Relaxed surfaces of AsCu6 (P63/m)

Miller indices refer to the conventional cell with roughly a = 6.8 Å, c = 4.2 Å. A slab's termination, or an adsorbate's site, needn't be the most stable one. Unless it was free, the lattice is the bulk crystal's, which may come from another functional.

A (10-10) slab (4 As and 24 Cu atoms), relaxed in RPBE with the first 12 atoms held:
28
Lattice="4.2843 0 0 0 7.0382 0 0 0 25.7544" pbc="T T F"
Cu 3.213 5.566 10.568
Cu 1.071 4.048 10.864
Cu 3.213 0.979 11.422
Cu 1.071 6.546 11.703
As 3.213 3.519 12.319
Cu 1.071 1.994 12.589
Cu 3.213 6.042 13.165
Cu 1.071 4.515 13.505
Cu 3.213 1.525 14.081
As 1.071 0 14.351
Cu 3.213 4.012 14.968
Cu 1.071 2.54 15.249
Cu 3.213 2.428 7.388
Cu 1.071 1.03 7.594
As 1.071 3.56 8.055
Cu 3.213 4.999 8.09
Cu 3.213 0.411 8.883
Cu 1.071 6.026 9.105
Cu 3.213 2.992 9.826
Cu 1.071 1.51 10.034
Cu 3.213 6.571 15.837
Cu 1.071 5.015 16.021
Cu 3.213 2.041 16.764
Cu 1.071 0.625 17.051
Cu 3.213 4.528 17.513
Cu 1.071 3.131 17.697
As 3.213 6.926 18.355
Cu 1.071 5.576 18.453

A (10-10) slab with H added as an adsorbate (8 As, 48 Cu and 1 H atoms), relaxed in RPBE with the first 40 atoms held:
57
Lattice="4.2843 7.0382 0 -4.2843 7.0382 0 0 0 25.7544" pbc="T T F"
Cu -1.071 2.428 6.138
Cu -1.071 9.466 6.138
Cu -3.213 8.068 6.344
Cu 1.071 8.068 6.344
As 1.071 3.56 6.805
Cu -1.071 4.999 6.84
As 1.071 10.598 6.805
Cu -1.071 12.037 6.84
Cu -1.071 7.449 7.633
Cu 3.213 7.449 7.633
Cu -3.213 6.026 7.855
Cu 1.071 6.026 7.855
Cu -1.071 2.992 8.576
Cu -1.071 10.031 8.576
Cu -3.213 8.548 8.784
Cu 1.071 8.548 8.784
Cu -1.071 5.566 9.318
Cu 3.213 5.566 9.318
Cu 1.071 4.048 9.614
Cu 1.071 11.086 9.614
Cu -1.071 8.017 10.172
Cu 3.213 8.017 10.172
Cu -3.213 6.546 10.453
Cu 1.071 6.546 10.453
As -1.071 3.519 11.069
As -1.071 10.557 11.069
Cu 1.071 1.994 11.339
Cu 1.071 9.032 11.339
Cu -1.071 6.042 11.915
Cu 3.213 6.042 11.915
Cu 1.071 4.515 12.255
Cu 1.071 11.553 12.255
Cu -1.071 8.563 12.831
Cu 3.213 8.563 12.831
As -3.213 7.038 13.101
As 1.071 7.038 13.101
Cu -1.071 4.012 13.718
Cu -1.071 11.05 13.718
Cu 1.071 2.54 13.999
Cu 1.071 9.578 13.999
Cu -1.077 6.539 14.597
Cu 3.213 6.577 14.579
Cu 1.056 12.077 14.743
Cu 1.05 5.012 14.779
Cu -1.033 2.025 15.482
Cu -1.046 9.096 15.505
Cu -3.179 7.636 15.849
Cu 1.096 7.681 15.77
Cu -1.084 11.588 16.231
Cu -1.059 4.534 16.323
Cu 1.09 3.128 16.445
Cu 1.095 10.159 16.445
As 3.266 6.925 17.106
As -1.024 7.049 17.077
Cu 1.089 5.603 17.192
Cu -3.207 5.543 17.252
H -2.328 4.095 17.549

A (10-10) slab with H added as an adsorbate (8 As, 48 Cu and 1 H atoms), relaxed in RPBE with the first 40 atoms held:
57
Lattice="4.2843 7.0382 0 -4.2843 7.0382 0 0 0 25.7544" pbc="T T F"
Cu -1.071 2.428 6.138
Cu -1.071 9.466 6.138
Cu -3.213 8.068 6.344
Cu 1.071 8.068 6.344
As 1.071 3.56 6.805
Cu -1.071 4.999 6.84
As 1.071 10.598 6.805
Cu -1.071 12.037 6.84
Cu -1.071 7.449 7.633
Cu 3.213 7.449 7.633
Cu -3.213 6.026 7.855
Cu 1.071 6.026 7.855
Cu -1.071 2.992 8.576
Cu -1.071 10.031 8.576
Cu -3.213 8.548 8.784
Cu 1.071 8.548 8.784
Cu -1.071 5.566 9.318
Cu 3.213 5.566 9.318
Cu 1.071 4.048 9.614
Cu 1.071 11.086 9.614
Cu -1.071 8.017 10.172
Cu 3.213 8.017 10.172
Cu -3.213 6.546 10.453
Cu 1.071 6.546 10.453
As -1.071 3.519 11.069
As -1.071 10.557 11.069
Cu 1.071 1.994 11.339
Cu 1.071 9.032 11.339
Cu -1.071 6.042 11.915
Cu 3.213 6.042 11.915
Cu 1.071 4.515 12.255
Cu 1.071 11.553 12.255
Cu -1.071 8.563 12.831
Cu 3.213 8.563 12.831
As -3.213 7.038 13.101
As 1.071 7.038 13.101
Cu -1.071 4.012 13.718
Cu -1.071 11.05 13.718
Cu 1.071 2.54 13.999
Cu 1.071 9.578 13.999
Cu -1.061 6.567 14.576
Cu 3.203 6.567 14.576
Cu 1.071 5.031 14.754
Cu 1.071 12.061 14.766
Cu -1.077 2.041 15.493
Cu -1.065 9.079 15.493
Cu -3.213 7.689 15.788
Cu 1.071 7.619 15.866
Cu -1.096 4.554 16.24
Cu -1.046 11.593 16.24
Cu 1.071 10.166 16.437
Cu 1.071 3.124 16.48
As -1.066 6.978 17.083
As 3.209 6.978 17.083
Cu -3.213 5.593 17.189
Cu 1.071 5.527 17.277
H 1.071 3.998 17.875

A (10-10) slab with H added as an adsorbate (8 As, 48 Cu and 1 H atoms), relaxed in RPBE with the first 40 atoms held:
57
Lattice="4.2843 7.0382 0 -4.2843 7.0382 0 0 0 25.7544" pbc="T T F"
Cu -3.213 5.576 6.051
Cu 1.071 5.576 6.051
As -1.071 6.926 6.15
As 3.213 6.926 6.15
Cu 1.071 3.131 6.808
Cu 1.071 10.17 6.808
Cu -1.071 4.528 6.992
Cu -1.071 11.566 6.992
Cu -3.213 7.663 7.454
Cu 1.071 7.663 7.454
Cu -1.071 2.041 7.74
Cu -1.071 9.079 7.74
Cu 1.071 5.015 8.483
Cu 1.071 12.054 8.483
Cu -1.071 6.571 8.667
Cu 3.213 6.571 8.667
Cu 1.071 2.54 9.256
Cu 1.071 9.578 9.256
Cu -1.071 4.012 9.537
Cu -1.071 11.05 9.537
As -3.213 7.038 10.153
As 1.071 7.038 10.153
Cu -1.071 8.563 10.423
Cu 3.213 8.563 10.423
Cu 1.071 4.515 10.999
Cu 1.071 11.553 10.999
Cu -1.071 6.042 11.339
Cu 3.213 6.042 11.339
Cu 1.071 1.994 11.915
Cu 1.071 9.032 11.915
As -1.071 3.519 12.185
As -1.071 10.557 12.185
Cu -3.213 6.546 12.802
Cu 1.071 6.546 12.802
Cu -1.071 8.017 13.083
Cu 3.213 8.017 13.083
Cu 1.071 4.048 13.641
Cu 1.071 11.086 13.641
Cu -1.071 5.566 13.936
Cu 3.213 5.566 13.936
Cu -3.203 8.53 14.481
Cu 1.068 8.539 14.477
Cu -1.061 2.974 14.653
Cu -1.07 10.021 14.684
Cu -3.235 6.031 15.396
Cu 1.064 6.013 15.38
Cu 3.173 7.437 15.641
Cu -1.095 7.429 15.694
As 1.052 3.555 16.45
Cu -1.086 4.953 16.372
As 1.048 10.636 16.391
Cu -1.096 12.014 16.421
Cu -3.295 8.083 16.926
Cu 1.035 8.065 16.958
Cu -1.138 2.419 17.1
Cu -1.119 9.478 17.163
H -0.619 7.9 17.463

A (10-10) slab with H added as an adsorbate (8 As, 48 Cu and 1 H atoms), relaxed in RPBE with the first 40 atoms held:
57
Lattice="4.2843 7.0382 0 -4.2843 7.0382 0 0 0 25.7544" pbc="T T F"
Cu -3.213 5.576 6.051
Cu 1.071 5.576 6.051
As -1.071 6.926 6.15
As 3.213 6.926 6.15
Cu 1.071 3.131 6.808
Cu 1.071 10.17 6.808
Cu -1.071 4.528 6.992
Cu -1.071 11.566 6.992
Cu -3.213 7.663 7.454
Cu 1.071 7.663 7.454
Cu -1.071 2.041 7.74
Cu -1.071 9.079 7.74
Cu 1.071 5.015 8.483
Cu 1.071 12.054 8.483
Cu -1.071 6.571 8.667
Cu 3.213 6.571 8.667
Cu 1.071 2.54 9.256
Cu 1.071 9.578 9.256
Cu -1.071 4.012 9.537
Cu -1.071 11.05 9.537
As -3.213 7.038 10.153
As 1.071 7.038 10.153
Cu -1.071 8.563 10.423
Cu 3.213 8.563 10.423
Cu 1.071 4.515 10.999
Cu 1.071 11.553 10.999
Cu -1.071 6.042 11.339
Cu 3.213 6.042 11.339
Cu 1.071 1.994 11.915
Cu 1.071 9.032 11.915
As -1.071 3.519 12.185
As -1.071 10.557 12.185
Cu -3.213 6.546 12.802
Cu 1.071 6.546 12.802
Cu -1.071 8.017 13.083
Cu 3.213 8.017 13.083
Cu 1.071 4.048 13.641
Cu 1.071 11.086 13.641
Cu -1.071 5.566 13.936
Cu 3.213 5.566 13.936
Cu -3.213 8.509 14.45
Cu 1.071 8.564 14.452
Cu -1.06 2.99 14.685
Cu -1.082 10.028 14.685
Cu 1.071 6.099 15.31
Cu -3.213 6.034 15.499
Cu -1.094 7.48 15.639
Cu 3.236 7.48 15.639
Cu -0.866 4.985 16.432
Cu 3.008 4.985 16.432
As 1.071 10.64 16.362
Cu 1.071 8.098 16.877
Cu -3.213 8.26 16.895
Cu -1.091 2.513 17.137
Cu -1.051 9.552 17.137
As 1.071 3.676 17.602
H 1.071 3.969 19.122

A (10-10) slab with H added as an adsorbate (8 As, 48 Cu and 1 H atoms), relaxed in RPBE with the first 40 atoms held:
57
Lattice="4.2843 7.0382 0 -4.2843 7.0382 0 0 0 25.7544" pbc="T T F"
Cu -3.213 5.576 6.051
Cu 1.071 5.576 6.051
As -1.071 6.926 6.15
As 3.213 6.926 6.15
Cu 1.071 3.131 6.808
Cu 1.071 10.17 6.808
Cu -1.071 4.528 6.992
Cu -1.071 11.566 6.992
Cu -3.213 7.663 7.454
Cu 1.071 7.663 7.454
Cu -1.071 2.041 7.74
Cu -1.071 9.079 7.74
Cu 1.071 5.015 8.483
Cu 1.071 12.054 8.483
Cu -1.071 6.571 8.667
Cu 3.213 6.571 8.667
Cu 1.071 2.54 9.256
Cu 1.071 9.578 9.256
Cu -1.071 4.012 9.537
Cu -1.071 11.05 9.537
As -3.213 7.038 10.153
As 1.071 7.038 10.153
Cu -1.071 8.563 10.423
Cu 3.213 8.563 10.423
Cu 1.071 4.515 10.999
Cu 1.071 11.553 10.999
Cu -1.071 6.042 11.339
Cu 3.213 6.042 11.339
Cu 1.071 1.994 11.915
Cu 1.071 9.032 11.915
As -1.071 3.519 12.185
As -1.071 10.557 12.185
Cu -3.213 6.546 12.802
Cu 1.071 6.546 12.802
Cu -1.071 8.017 13.083
Cu 3.213 8.017 13.083
Cu 1.071 4.048 13.641
Cu 1.071 11.086 13.641
Cu -1.071 5.566 13.936
Cu 3.213 5.566 13.936
Cu 1.071 8.607 14.479
Cu -3.213 8.551 14.579
Cu -1.101 3.001 14.784
Cu -1.041 10.039 14.784
Cu 1.071 6.302 15.247
Cu -3.213 5.971 15.278
Cu -1.087 7.53 15.595
Cu 3.23 7.53 15.595
As 1.071 4.22 16.207
Cu 1.071 10.341 16.248
Cu -1.175 5.066 16.55
Cu -0.967 12.104 16.55
Cu -0.267 2.381 17.03
Cu -1.875 9.419 17.03
Cu -3.213 7.322 17.328
As 1.071 12.08 17.889
H 1.071 1.788 18.063

A (10-10) slab with CH3 added as an adsorbate (8 As, 1 C, 48 Cu and 3 H atoms), relaxed in RPBE with the first 40 atoms held:
60
Lattice="4.2843 7.0382 0 -4.2843 7.0382 0 0 0 25.7544" pbc="T T F"
Cu -1.071 2.428 6.138
Cu -1.071 9.466 6.138
Cu -3.213 8.068 6.344
Cu 1.071 8.068 6.344
As 1.071 3.56 6.805
Cu -1.071 4.999 6.84
As 1.071 10.598 6.805
Cu -1.071 12.037 6.84
Cu -1.071 7.449 7.633
Cu 3.213 7.449 7.633
Cu -3.213 6.026 7.855
Cu 1.071 6.026 7.855
Cu -1.071 2.992 8.576
Cu -1.071 10.031 8.576
Cu -3.213 8.548 8.784
Cu 1.071 8.548 8.784
Cu -1.071 5.566 9.318
Cu 3.213 5.566 9.318
Cu 1.071 4.048 9.614
Cu 1.071 11.086 9.614
Cu -1.071 8.017 10.172
Cu 3.213 8.017 10.172
Cu -3.213 6.546 10.453
Cu 1.071 6.546 10.453
As -1.071 3.519 11.069
As -1.071 10.557 11.069
Cu 1.071 1.994 11.339
Cu 1.071 9.032 11.339
Cu -1.071 6.042 11.915
Cu 3.213 6.042 11.915
Cu 1.071 4.515 12.255
Cu 1.071 11.553 12.255
Cu -1.071 8.563 12.831
Cu 3.213 8.563 12.831
As -3.213 7.038 13.101
As 1.071 7.038 13.101
Cu -1.071 4.012 13.718
Cu -1.071 11.05 13.718
Cu 1.071 2.54 13.999
Cu 1.071 9.578 13.999
Cu -1.053 6.572 14.568
Cu 3.194 6.572 14.568
Cu 1.071 5.012 14.78
Cu 1.071 12.066 14.755
Cu -1.076 2.039 15.486
Cu -1.069 9.078 15.487
Cu -3.214 7.683 15.778
Cu 1.069 7.597 15.899
Cu -1.101 4.559 16.212
Cu -1.042 11.597 16.212
Cu 1.07 10.162 16.427
Cu 1.069 3.124 16.55
As -1.077 6.966 17.076
As 3.216 6.965 17.076
Cu -3.214 5.582 17.184
Cu 1.071 5.479 17.314
C 1.042 3.766 18.581
H 1.915 3.148 18.834
H 0.111 3.255 18.856
H 1.112 4.659 19.242

A (10-10) slab with CH3 added as an adsorbate (8 As, 1 C, 48 Cu and 3 H atoms), relaxed in RPBE with the first 40 atoms held:
60
Lattice="4.2843 7.0382 0 -4.2843 7.0382 0 0 0 25.7544" pbc="T T F"
Cu -3.213 5.576 6.051
Cu 1.071 5.576 6.051
As -1.071 6.926 6.15
As 3.213 6.926 6.15
Cu 1.071 3.131 6.808
Cu 1.071 10.17 6.808
Cu -1.071 4.528 6.992
Cu -1.071 11.566 6.992
Cu -3.213 7.663 7.454
Cu 1.071 7.663 7.454
Cu -1.071 2.041 7.74
Cu -1.071 9.079 7.74
Cu 1.071 5.015 8.483
Cu 1.071 12.054 8.483
Cu -1.071 6.571 8.667
Cu 3.213 6.571 8.667
Cu 1.071 2.54 9.256
Cu 1.071 9.578 9.256
Cu -1.071 4.012 9.537
Cu -1.071 11.05 9.537
As -3.213 7.038 10.153
As 1.071 7.038 10.153
Cu -1.071 8.563 10.423
Cu 3.213 8.563 10.423
Cu 1.071 4.515 10.999
Cu 1.071 11.553 10.999
Cu -1.071 6.042 11.339
Cu 3.213 6.042 11.339
Cu 1.071 1.994 11.915
Cu 1.071 9.032 11.915
As -1.071 3.519 12.185
As -1.071 10.557 12.185
Cu -3.213 6.546 12.802
Cu 1.071 6.546 12.802
Cu -1.071 8.017 13.083
Cu 3.213 8.017 13.083
Cu 1.071 4.048 13.641
Cu 1.071 11.086 13.641
Cu -1.071 5.566 13.936
Cu 3.213 5.566 13.936
Cu -3.21 8.537 14.535
Cu 1.082 8.538 14.469
Cu -1.079 2.998 14.641
Cu -1.052 9.999 14.772
Cu -3.211 6.044 15.401
Cu 1.085 6.047 15.394
Cu 3.264 7.447 15.647
Cu -1.045 7.462 15.606
As 1.049 3.621 16.287
Cu -1.095 4.998 16.377
As 1.019 10.582 16.445
Cu -1.072 12.024 16.42
Cu 1.134 8.074 16.902
Cu -3.123 8.057 17.035
Cu -1.043 2.449 17.066
Cu -1.056 9.39 17.322
C -1.948 8.402 18.901
H -2.935 7.9 19.048
H -1.196 7.687 19.255
H -1.985 9.277 19.569

A (10-10) slab with CH3 added as an adsorbate (8 As, 1 C, 48 Cu and 3 H atoms), relaxed in RPBE with the first 40 atoms held:
60
Lattice="4.2843 7.0382 0 -4.2843 7.0382 0 0 0 25.7544" pbc="T T F"
Cu -1.071 2.428 6.138
Cu -1.071 9.466 6.138
Cu -3.213 8.068 6.344
Cu 1.071 8.068 6.344
As 1.071 3.56 6.805
Cu -1.071 4.999 6.84
As 1.071 10.598 6.805
Cu -1.071 12.037 6.84
Cu -1.071 7.449 7.633
Cu 3.213 7.449 7.633
Cu -3.213 6.026 7.855
Cu 1.071 6.026 7.855
Cu -1.071 2.992 8.576
Cu -1.071 10.031 8.576
Cu -3.213 8.548 8.784
Cu 1.071 8.548 8.784
Cu -1.071 5.566 9.318
Cu 3.213 5.566 9.318
Cu 1.071 4.048 9.614
Cu 1.071 11.086 9.614
Cu -1.071 8.017 10.172
Cu 3.213 8.017 10.172
Cu -3.213 6.546 10.453
Cu 1.071 6.546 10.453
As -1.071 3.519 11.069
As -1.071 10.557 11.069
Cu 1.071 1.994 11.339
Cu 1.071 9.032 11.339
Cu -1.071 6.042 11.915
Cu 3.213 6.042 11.915
Cu 1.071 4.515 12.255
Cu 1.071 11.553 12.255
Cu -1.071 8.563 12.831
Cu 3.213 8.563 12.831
As -3.213 7.038 13.101
As 1.071 7.038 13.101
Cu -1.071 4.012 13.718
Cu -1.071 11.05 13.718
Cu 1.071 2.54 13.999
Cu 1.071 9.578 13.999
Cu -1.071 6.55 14.497
Cu 3.213 6.595 14.604
Cu 1.066 5.048 14.762
Cu 1.076 12.085 14.762
Cu -1.071 2.051 15.501
Cu -1.071 9.077 15.504
Cu -3.193 7.709 15.858
Cu 1.051 7.71 15.858
Cu -1.072 4.561 16.276
Cu -1.071 11.603 16.261
Cu 1.073 3.179 16.415
Cu 1.068 10.217 16.416
As 3.213 6.923 17.121
Cu -3.185 5.608 17.202
Cu 1.042 5.607 17.203
As -1.071 7.062 17.287
C -1.069 7.996 19.099
H -1.959 8.63 19.167
H -0.158 8.595 19.184
H -1.092 7.214 19.867
